Relaxed structures: P41212 Ti5Si4(100) on Fm-3m K2PtCl6(111)

1 cell of Ti5Si4(100) on 2 of K2PtCl6(111), with [010] along [10-1]; the film is strained by +2.3% and −2.6% in the plane and +0.0% along its normal. The learned potential PET-MAD placed the film on the substrate, for up to three pairs of terminations. DFT then relaxed up to 6 Å on each side of the interface, with the rest of the substrate held and the rest of the film rigid, and the same atoms of each slab alone.

The interface (48 Cl, 16 K, 8 Pt, 32 Si and 40 Ti atoms), relaxed in r2SCAN+rVV10:
144
Lattice="6.8319 0 0 0 11.8332 0 0 0 48" pbc="T T F"
Cl 1.659 0.957 6.741
Cl 5.177 0.953 6.745
Cl 3.42 4.003 6.74
Cl 1.761 6.869 6.745
Cl 5.075 6.874 6.741
Cl 0.004 9.92 6.74
K 0.004 3.939 6.951
K 3.42 9.855 6.951
Pt 3.422 5.915 8.074
Pt 0.006 11.832 8.074
Cl 0.002 1.887 9.448
Cl 1.788 4.966 9.446
Cl 5.059 4.974 9.446
Cl 3.418 7.803 9.448
Cl 1.643 10.89 9.446
Cl 5.204 10.883 9.446
K 3.419 1.972 9.522
K 0.003 7.888 9.522
K 0 0 12.305
K 3.416 5.917 12.305
Cl 3.416 0.072 12.356
Cl 1.771 2.922 12.356
Cl 5.061 2.922 12.356
Cl 0 5.989 12.356
Cl 1.645 8.839 12.356
Cl 5.187 8.839 12.356
Pt 3.416 1.972 13.699
Pt 0 7.889 13.699
Cl 1.771 1.022 15.043
Cl 5.061 1.022 15.043
Cl 3.416 3.872 15.043
Cl 1.645 6.939 15.043
Cl 5.187 6.939 15.043
Cl 0 9.789 15.043
K 0 3.944 15.094
K 3.416 9.861 15.094
Cl 0 2.045 17.934
K 3.416 1.972 17.883
Cl 1.645 4.894 17.934
Cl 5.187 4.894 17.934
K 0 7.889 17.883
Cl 3.416 7.961 17.934
Cl 1.771 10.811 17.934
Cl 5.061 10.811 17.934
Pt 0 3.944 19.277
Pt 3.416 9.861 19.277
Cl 1.645 2.994 20.621
Cl 5.187 2.994 20.621
Cl 0 5.844 20.621
Cl 1.771 8.911 20.621
Cl 5.061 8.911 20.621
Cl 3.416 11.761 20.621
K 0 0 20.672
K 3.416 5.917 20.672
K 3.492 9.375 23.244
Cl 0.377 1.375 23.263
K 6.225 4.299 23.381
Cl 5.077 6.953 23.522
Cl 0.421 10.153 24.003
Cl 1.787 6.784 24.233
Pt 6.086 0.151 24.806
Cl 1.916 3.697 24.888
K 2.459 0.726 25.397
Cl 5.069 2.09 25.506
Pt 2.631 5.566 25.965
K 6.52 8.006 25.973
Cl 4.891 10.658 26.352
Cl 3.586 7.423 26.993
Cl 6.173 5.398 27.302
Cl 1.114 10.438 27.713
Cl 0.951 2.123 27.823
Cl 3.314 4.191 27.777
Si 4.392 1.347 28.777
Ti 1.093 4.773 28.757
Ti 5.703 11.031 28.814
Ti 2.181 0.247 29.229
Ti 4.281 6.074 29.167
Si 1.772 7.102 29.326
Si 5.406 8.538 29.835
Ti 6.583 2.076 29.857
Ti 1.035 9.424 30.025
Si 3.694 10.171 30.204
Ti 3.592 3.231 30.271
Si 5.964 4.508 30.421
Si 0.169 11.638 30.942
Si 2.329 5.516 30.952
Ti 4.486 0.555 31.241
Ti 3.285 7.903 31.243
Ti 6.754 6.869 31.327
Si 1.861 1.574 31.382
Si 5.432 2.77 32.044
Ti 2.308 10.973 32.227
Ti 4.362 5.041 32.342
Ti 5.681 9.824 32.269
Ti 0.975 3.899 32.362
Si 1.276 8.706 32.578
Si 4.742 7.435 33.226
Ti 6.709 0.927 33.331
Ti 3.373 2.011 33.297
Ti 2.154 6.481 33.448
Si 6.428 5.742 33.663
Si 4.274 11.439 33.692
Si 3.024 4.283 34.324
Si 0.889 10.379 34.269
Ti 5.576 3.529 34.501
Ti 3.307 9.058 34.611
Si 1.339 2.593 34.691
Ti 6.779 8.011 34.658
Si 4.694 1.322 35.348
Ti 0.927 4.956 35.626
Ti 4.383 6.103 35.636
Ti 2.288 0.186 35.662
Ti 5.741 10.871 35.671
Si 1.976 7.24 35.944
Ti 6.709 2.111 36.624
Si 5.331 8.485 36.58
Ti 3.377 3.159 36.674
Ti 1.099 9.443 36.745
Si 3.644 10.191 36.944
Si 5.77 4.489 37.042
Si 2.413 5.562 37.622
Si 0.262 11.655 37.587
Ti 4.527 0.569 37.806
Ti 6.8 6.847 37.947
Si 1.933 1.527 38.023
Ti 3.321 7.93 38.022
Si 5.324 2.789 38.678
Ti 0.922 3.935 38.892
Ti 5.683 9.824 38.858
Ti 2.362 10.987 38.941
Ti 4.362 5.062 39.115
Si 1.237 8.707 39.204
Ti 6.777 1.027 39.807
Ti 3.316 1.935 40.025
Si 4.814 7.488 40
Ti 2.171 6.545 40.177
Si 4.487 11.513 40.347
Si 6.569 5.71 40.42
Si 0.701 10.45 40.832
Ti 3.105 9.214 40.872
Si 2.896 4.214 41.048
Ti 5.547 3.451 41.114
Si 1.146 2.668 41.29
Ti 0.071 8.078 41.296

The strained slab of P41212 Ti5Si4(100) alone (32 Si and 40 Ti atoms), relaxed in r2SCAN+rVV10:
72
Lattice="6.8319 0 0 0 11.8332 0 0 0 25.92" pbc="T T F"
Si 4.428 1.411 6.573
Ti 5.7 11.089 6.944
Ti 1.247 4.535 7.062
Ti 2.216 0.246 7.234
Si 1.852 6.981 7.241
Ti 4.256 6.015 7.378
Ti 6.606 2.025 7.828
Si 5.428 8.524 7.764
Ti 1.059 9.373 8.015
Si 3.641 10.146 8.124
Ti 3.509 3.193 8.203
Si 5.973 4.478 8.355
Si 0.228 11.606 8.935
Si 2.36 5.498 9.029
Ti 4.506 0.548 9.138
Ti 3.317 7.88 9.227
Ti 6.787 6.847 9.262
Si 1.849 1.565 9.37
Si 5.444 2.739 10.003
Ti 5.713 9.803 10.243
Ti 2.341 10.957 10.21
Ti 4.42 5.034 10.325
Ti 0.98 3.884 10.361
Si 1.296 8.687 10.558
Si 4.771 7.43 11.21
Ti 6.734 0.914 11.323
Ti 3.391 1.997 11.272
Ti 2.187 6.481 11.451
Si 6.466 5.74 11.629
Si 4.315 11.44 11.649
Si 0.915 10.371 12.245
Si 3.05 4.275 12.3
Ti 5.602 3.522 12.478
Ti 6.805 8.003 12.634
Ti 3.333 9.05 12.588
Si 1.365 2.586 12.668
Si 4.72 1.314 13.325
Ti 2.314 0.179 13.639
Ti 0.953 4.948 13.602
Ti 4.409 6.095 13.613
Ti 5.767 10.864 13.648
Si 2.002 7.232 13.921
Ti 6.735 2.103 14.601
Si 5.357 8.477 14.556
Ti 3.402 3.151 14.651
Ti 1.125 9.436 14.722
Si 3.67 10.184 14.921
Si 5.796 4.481 15.019
Si 2.439 5.554 15.599
Si 0.288 11.647 15.564
Ti 4.553 0.561 15.783
Ti 6.826 6.839 15.924
Si 1.959 1.519 15.999
Ti 3.347 7.922 15.999
Si 5.35 2.781 16.655
Ti 5.709 9.816 16.835
Ti 0.947 3.927 16.869
Ti 2.388 10.979 16.918
Ti 4.388 5.055 17.092
Si 1.263 8.699 17.181
Ti 6.803 1.02 17.784
Ti 3.342 1.927 18.001
Si 4.84 7.481 17.976
Ti 2.197 6.537 18.153
Si 4.513 11.506 18.323
Si 6.595 5.703 18.397
Ti 3.131 9.206 18.849
Si 0.727 10.443 18.808
Si 2.922 4.206 19.025
Ti 5.573 3.443 19.091
Si 1.172 2.66 19.267
Ti 0.097 8.07 19.273

The interface (48 Cl, 16 K, 8 Pt, 32 Si and 40 Ti atoms), relaxed in r2SCAN+rVV10:
144
Lattice="6.8319 0 0 0 11.8332 0 0 0 48" pbc="T T F"
Cl 1.659 0.957 6.564
Cl 5.177 0.953 6.568
Cl 3.42 4.003 6.563
Cl 1.761 6.869 6.568
Cl 5.075 6.874 6.564
Cl 0.004 9.92 6.563
K 0.004 3.939 6.775
K 3.42 9.855 6.775
Pt 3.422 5.915 7.897
Pt 0.006 11.832 7.897
Cl 0.002 1.887 9.271
K 3.419 1.972 9.345
Cl 1.788 4.966 9.27
Cl 5.059 4.974 9.27
Cl 3.418 7.803 9.271
K 0.003 7.888 9.345
Cl 1.643 10.89 9.27
Cl 5.204 10.883 9.27
K 0 0 12.128
K 3.416 5.917 12.128
Cl 3.416 0.072 12.179
Cl 1.771 2.922 12.179
Cl 5.061 2.922 12.179
Cl 0 5.989 12.179
Cl 1.645 8.839 12.179
Cl 5.187 8.839 12.179
Pt 3.416 1.972 13.523
Pt 0 7.889 13.523
Cl 1.771 1.022 14.866
Cl 5.061 1.022 14.866
K 0 3.944 14.917
Cl 3.416 3.872 14.866
Cl 1.645 6.939 14.866
Cl 5.187 6.939 14.866
Cl 0 9.789 14.866
K 3.416 9.861 14.917
K 3.416 1.972 17.706
K 0 7.889 17.706
Cl 0 2.045 17.758
Cl 1.645 4.894 17.758
Cl 5.187 4.894 17.758
Cl 3.416 7.961 17.758
Cl 1.771 10.811 17.758
Cl 5.061 10.811 17.758
Pt 0 3.944 19.101
Pt 3.416 9.861 19.101
Cl 1.645 2.994 20.444
Cl 5.187 2.994 20.444
Cl 0 5.844 20.444
Cl 1.771 8.911 20.444
Cl 5.061 8.911 20.444
Cl 3.416 11.761 20.444
K 0 0 20.495
K 3.416 5.917 20.495
K 3.549 9.926 23.001
K 0.134 3.363 23.068
Cl 5.186 0.879 23.236
Cl 2.416 7.146 23.305
Cl 3.379 3.806 23.533
Cl 6.578 9.603 23.823
Cl 5.729 5.98 23.901
Cl 1.716 0.254 24.346
Pt 3.911 5.353 25.13
Pt 6.676 11.28 25.38
K 3.917 1.836 25.742
K 0.815 7.499 25.668
Cl 2.099 4.569 26.405
Cl 4.682 10.508 26.397
Cl 4.487 7.022 26.685
Cl 0.065 1.085 27.02
Cl 1.712 9.957 27.677
Cl 5.696 4.027 28.125
Si 2.49 5.009 28.72
Ti 3.854 10.674 28.656
Ti 4.773 6.146 28.877
Ti 0.761 11.812 29.075
Si 1.053 6.751 29.215
Si 3.161 1.181 29.297
Si 4.197 8.409 29.883
Si 6.268 2.062 30.024
Ti 1.75 9.081 29.962
Ti 0.42 4.481 30.059
Si 5.855 10.115 30.189
Ti 3.914 3.566 30.253
Si 2.627 11.271 30.875
Ti 6.355 7.63 31.003
Ti 1.558 1.693 31.237
Ti 4.94 0.531 31.336
Ti 2.894 6.524 31.262
Si 5.284 5.395 31.424
Si 1.919 4.123 32.069
Ti 0.555 10.526 32.117
Ti 6.152 3.179 32.325
Ti 3.899 9.454 32.267
Si 1.421 8.136 32.545
Si 3.593 2.422 32.555
Si 4.909 7.076 33.099
Si 0.199 0.958 33.208
Ti 2.754 0.199 33.385
Ti 3.957 4.704 33.497
Ti 0.472 5.73 33.451
Si 5.39 11.072 33.608
Si 1.869 9.83 34.207
Ti 4.934 1.63 34.484
Ti 1.558 2.777 34.495
Ti 2.916 7.546 34.53
Ti 6.294 8.694 34.521
Si 5.982 3.914 34.803
Si 2.51 5.183 35.461
Ti 3.897 10.6 35.491
Ti 0.54 11.653 35.54
Ti 5.102 6.12 35.65
Si 0.819 6.872 35.828
Si 2.956 1.135 35.884
Si 6.392 2.205 36.467
Si 4.24 8.336 36.485
Ti 1.696 9.085 36.664
Ti 3.972 3.521 36.789
Ti 0.478 4.594 36.85
Si 5.938 10.024 36.899
Si 2.568 11.286 37.569
Ti 2.883 6.49 37.738
Ti 6.291 7.64 37.799
Ti 4.994 0.566 37.895
Ti 1.521 1.722 37.901
Si 5.26 5.35 38.119
Si 2.006 4.149 38.743
Ti 3.922 9.466 38.83
Ti 0.552 10.477 38.869
Ti 6.186 3.149 38.96
Si 1.521 8.101 39.089
Si 3.641 2.385 39.18
Si 4.733 7.083 39.769
Ti 0.374 5.794 39.878
Si 0.21 0.906 39.959
Ti 2.801 0.158 40.091
Ti 4.055 4.649 40.276
Si 5.271 11.129 40.373
Ti 6.488 8.593 40.755
Ti 1.604 2.841 40.865
Si 2.058 9.6 40.86
Ti 2.618 7.144 41.08
Ti 4.967 1.842 41.175
Si 6.234 4.015 41.48

The strained slab of P41212 Ti5Si4(100) alone (32 Si and 40 Ti atoms), relaxed in r2SCAN+rVV10:
72
Lattice="6.8319 0 0 0 11.8332 0 0 0 25.92" pbc="T T F"
Ti 3.739 10.585 6.626
Si 2.743 5.546 6.675
Si 0.806 6.843 6.715
Ti 5.189 5.829 6.82
Si 3.11 1.156 7.072
Ti 0.679 11.802 7.052
Si 4.086 8.146 7.421
Si 6.166 2.332 7.567
Ti 1.665 9.057 7.755
Ti 0.559 4.58 7.918
Si 5.824 10.043 7.914
Ti 3.811 3.657 8.129
Si 2.583 11.264 8.707
Ti 6.287 7.635 8.801
Ti 4.969 0.569 9.034
Ti 1.472 1.725 8.973
Ti 2.928 6.487 9.164
Si 5.356 5.362 9.289
Si 1.888 4.103 9.937
Ti 3.893 9.404 9.935
Ti 0.496 10.506 9.889
Ti 6.134 3.136 10.131
Si 3.564 2.39 10.344
Si 1.401 8.129 10.32
Si 4.904 7.068 10.911
Si 0.178 0.93 10.989
Ti 2.735 0.18 11.172
Ti 3.948 4.683 11.302
Ti 0.456 5.727 11.259
Si 5.332 11.047 11.351
Si 1.849 9.813 11.998
Ti 4.913 1.613 12.275
Ti 1.538 2.76 12.286
Ti 2.895 7.529 12.321
Ti 6.274 8.677 12.312
Si 5.962 3.897 12.594
Si 2.49 5.166 13.252
Ti 3.877 10.583 13.282
Ti 0.52 11.636 13.331
Ti 5.081 6.103 13.441
Si 0.798 6.855 13.619
Si 2.936 1.118 13.675
Si 6.371 2.188 14.258
Si 4.22 8.319 14.276
Ti 1.676 9.068 14.455
Ti 3.952 3.504 14.58
Ti 0.458 4.577 14.641
Si 5.917 10.007 14.69
Si 2.548 11.269 15.36
Ti 2.863 6.473 15.529
Ti 6.27 7.623 15.59
Ti 4.973 0.548 15.686
Ti 1.5 1.705 15.692
Si 5.24 5.333 15.91
Si 1.986 4.132 16.534
Ti 3.902 9.449 16.621
Ti 0.532 10.46 16.66
Ti 6.165 3.132 16.751
Si 1.501 8.084 16.88
Si 3.62 2.368 16.971
Si 4.712 7.066 17.56
Ti 0.354 5.777 17.669
Si 0.19 0.889 17.75
Ti 2.781 0.141 17.882
Ti 4.035 4.631 18.067
Si 5.251 11.112 18.164
Ti 6.468 8.576 18.546
Ti 1.584 2.824 18.656
Si 2.037 9.583 18.651
Ti 2.598 7.127 18.871
Ti 4.947 1.825 18.966
Si 6.214 3.998 19.271

The interface (48 Cl, 16 K, 8 Pt, 32 Si and 40 Ti atoms), relaxed in r2SCAN+rVV10:
144
Lattice="6.8319 0 0 0 11.8332 0 0 0 50.4" pbc="T T F"
Cl 1.659 0.957 7.543
Cl 5.177 0.953 7.547
Cl 3.42 4.003 7.542
Cl 1.761 6.869 7.547
Cl 5.075 6.874 7.543
Cl 0.004 9.92 7.542
K 0.004 3.939 7.753
K 3.42 9.855 7.753
Pt 3.422 5.915 8.875
Pt 0.006 11.832 8.875
Cl 0.002 1.887 10.249
Cl 1.788 4.966 10.248
Cl 5.059 4.974 10.248
Cl 3.418 7.803 10.249
Cl 1.643 10.89 10.248
Cl 5.204 10.883 10.248
K 3.419 1.972 10.323
K 0.003 7.888 10.323
K 0 0 13.106
K 3.416 5.917 13.106
Cl 3.416 0.072 13.158
Cl 1.771 2.922 13.158
Cl 5.061 2.922 13.158
Cl 0 5.989 13.158
Cl 1.645 8.839 13.158
Cl 5.187 8.839 13.158
Pt 3.416 1.972 14.501
Pt 0 7.889 14.501
Cl 1.771 1.022 15.844
Cl 5.061 1.022 15.844
Cl 3.416 3.872 15.844
Cl 1.645 6.939 15.844
Cl 5.187 6.939 15.844
Cl 0 9.789 15.844
K 0 3.944 15.895
K 3.416 9.861 15.895
Cl 0 2.045 18.736
K 3.416 1.972 18.685
Cl 1.645 4.894 18.736
Cl 5.187 4.894 18.736
K 0 7.889 18.685
Cl 3.416 7.961 18.736
Cl 1.771 10.811 18.736
Cl 5.061 10.811 18.736
Pt 0 3.944 20.079
Pt 3.416 9.861 20.079
Cl 1.645 2.994 21.423
Cl 5.187 2.994 21.423
Cl 0 5.844 21.423
Cl 1.771 8.911 21.423
Cl 5.061 8.911 21.423
Cl 3.416 11.761 21.423
K 0 0 21.474
K 3.416 5.917 21.474
K 0.085 3.897 23.992
Cl 1.655 0.708 24.097
K 3.302 9.79 24.109
Cl 1.637 7.01 24.24
Cl 3.555 4.129 24.33
Cl 5.226 0.839 24.377
Cl 5.238 6.823 24.522
Cl 6.482 9.904 25.118
Pt 3.499 5.971 25.731
Pt 6.419 0.08 26.185
K 3.135 1.81 26.209
K 0.241 7.664 26.958
Cl 6.142 2.244 27.099
Cl 1.885 4.828 27.068
Cl 3.528 7.833 27.15
Cl 0.692 10.883 28.055
Cl 5.098 4.941 28.159
Cl 4.31 11.502 28.262
Si 1.696 1.974 29.184
Ti 2.874 4.165 29.2
Ti 6.271 3.139 29.424
Ti 3.84 1.029 30.035
Si 2.59 6.542 30.315
Ti 5.038 5.737 30.423
Ti 0.766 11.771 30.361
Si 0.85 4.985 30.579
Si 3.085 10.562 30.813
Si 4.21 3.41 31.212
Si 6.104 9.46 31.253
Si 5.915 1.628 31.566
Ti 1.666 2.721 31.587
Ti 0.435 7.263 31.602
Ti 3.831 8.145 31.803
Si 2.569 0.464 32.324
Ti 6.275 4.072 32.554
Ti 1.418 10.021 32.629
Ti 2.878 5.195 32.66
Ti 4.942 11.175 32.715
Si 5.28 6.361 32.925
Ti 0.498 1.241 33.598
Si 1.858 7.634 33.592
Ti 3.83 2.318 33.657
Ti 6.097 8.603 33.814
Si 1.389 3.645 34.044
Si 3.513 9.35 34.028
Si 4.85 4.677 34.584
Si 0.14 10.81 34.656
Ti 2.693 11.569 34.841
Ti 0.407 6.025 34.935
Si 5.291 0.667 35.023
Ti 3.912 7.065 34.974
Si 1.815 1.938 35.68
Ti 6.24 3.074 35.994
Ti 2.861 4.222 36.003
Ti 1.504 8.991 35.968
Ti 4.879 10.137 35.958
Si 5.928 7.854 36.276
Si 2.455 6.585 36.934
Ti 0.486 0.114 37.013
Ti 3.843 1.168 36.964
Ti 5.047 5.648 37.123
Si 0.758 4.894 37.296
Si 2.896 10.627 37.366
Si 4.218 3.44 37.942
Si 6.343 9.553 37.933
Ti 1.654 2.691 38.157
Ti 0.419 7.166 38.332
Ti 3.92 8.236 38.255
Si 5.891 1.742 38.373
Si 2.466 0.483 39.041
Ti 2.81 5.269 39.216
Ti 6.323 4.109 39.332
Ti 4.897 11.167 39.314
Ti 1.454 10.038 39.388
Si 5.194 6.388 39.588
Ti 3.933 2.242 40.173
Si 1.921 7.591 40.265
Ti 0.443 1.365 40.369
Ti 6.12 8.622 40.43
Si 3.57 9.356 40.639
Si 1.63 3.583 40.709
Si 4.642 4.677 41.191
Ti 0.225 5.987 41.357
Si 0.117 10.919 41.442
Ti 2.69 11.613 41.527
Si 5.119 0.587 41.764
Ti 4.04 7.088 41.751
Ti 1.526 9.019 42.325
Ti 4.853 9.937 42.629
Si 6.186 7.802 42.942

The strained slab of P41212 Ti5Si4(100) alone (32 Si and 40 Ti atoms), relaxed in r2SCAN+rVV10:
72
Lattice="6.8319 0 0 0 11.8332 0 0 0 28" pbc="T T F"
Si 1.563 1.861 6.965
Ti 2.901 3.994 7.352
Ti 6.23 3.092 7.635
Ti 3.708 1.179 8.196
Si 2.663 6.482 8.238
Ti 5.082 5.68 8.417
Si 0.839 4.976 8.544
Ti 0.758 0.039 8.607
Si 3.126 10.604 8.767
Si 4.22 3.445 9.33
Si 6.141 9.476 9.254
Ti 1.666 2.682 9.533
Ti 0.486 7.264 9.571
Si 5.856 1.642 9.694
Ti 3.842 8.144 9.781
Si 2.608 0.459 10.392
Ti 6.327 4.09 10.594
Ti 2.869 5.236 10.668
Ti 1.464 10.029 10.651
Ti 4.971 11.167 10.744
Si 5.307 6.367 10.917
Ti 0.537 1.227 11.637
Si 1.888 7.633 11.585
Ti 3.866 2.308 11.711
Ti 6.133 8.585 11.819
Si 1.447 3.62 12.039
Si 3.555 9.337 12.035
Si 4.888 4.682 12.609
Si 0.179 10.792 12.678
Ti 0.45 6.016 12.945
Ti 2.733 11.55 12.874
Si 5.328 0.653 13.042
Ti 3.943 7.053 12.985
Si 1.852 1.924 13.699
Ti 6.277 3.06 14.012
Ti 2.898 4.208 14.022
Ti 1.541 8.976 13.986
Ti 4.917 10.123 13.976
Si 5.965 7.84 14.294
Ti 0.523 0.1 15.031
Ti 3.88 1.154 14.982
Si 2.493 6.571 14.952
Ti 5.084 5.634 15.142
Si 0.795 4.88 15.314
Si 2.933 10.613 15.384
Si 4.255 3.426 15.961
Si 6.38 9.539 15.952
Ti 1.691 2.677 16.175
Ti 3.957 8.222 16.274
Si 5.928 1.728 16.392
Ti 0.457 7.152 16.35
Si 2.503 0.469 17.059
Ti 2.847 5.255 17.234
Ti 4.934 11.153 17.333
Ti 6.36 4.095 17.35
Ti 1.491 10.024 17.407
Si 5.231 6.374 17.607
Ti 3.97 2.228 18.192
Si 1.958 7.577 18.283
Ti 0.48 1.351 18.387
Ti 6.157 8.608 18.448
Si 1.667 3.569 18.727
Si 3.607 9.342 18.658
Si 4.679 4.663 19.21
Ti 0.262 5.973 19.375
Si 0.154 10.905 19.46
Ti 2.727 11.599 19.546
Si 5.156 0.573 19.782
Ti 4.077 7.074 19.769
Ti 1.563 9.005 20.343
Ti 4.89 9.923 20.647
Si 6.223 7.788 20.961
